Relaxed crystal structures

Ta4AlC3 (P63/mmc), relaxed in r2SCAN:
{"group": "P6_3/mmc", "cell": {"a": 3.125, "c": 24.168}, "sites": [["Ta", "4f", "1/3", "2/3", 0.0553], ["Ta", "4e", 0, 0, 0.1574], ["Al", "2c", "1/3", "2/3", 0.25], ["C", "2a", 0, 0, 0], ["C", "4f", "2/3", "1/3", 0.1079]]}

Ti4InC3 (P63/mmc), relaxed in r2SCAN:
{"group": "P6_3/mmc", "cell": {"a": 3.11, "c": 24.022}, "sites": [["Ti", "4f", "1/3", "2/3", 0.0494], ["Ti", "4e", 0, 0, 0.1484], ["In", "2c", "1/3", "2/3", 0.25], ["C", "2a", 0, 0, 0], ["C", "4f", "2/3", "1/3", 0.1058]]}

Ta3AlC2 (P63/mmc), relaxed in r2SCAN:
{"group": "P6_3/mmc", "cell": {"a": 3.087, "c": 19.203}, "sites": [["Ta", "2a", 0, 0, 0], ["Ta", "4f", "1/3", "2/3", 0.1342], ["C", "4f", "2/3", "1/3", 0.0682], ["Al", "2b", 0, 0, 0.25]]}

TiNb2GaC2 (P63/mmc), relaxed in r2SCAN:
{"group": "P6_3/mmc", "cell": {"a": 3.11, "c": 18.594}, "sites": [["Ti", "2a", 0, 0, 0], ["Nb", "4f", "1/3", "2/3", 0.1326], ["C", "4f", "2/3", "1/3", 0.0682], ["Ga", "2b", 0, 0, 0.25]]}
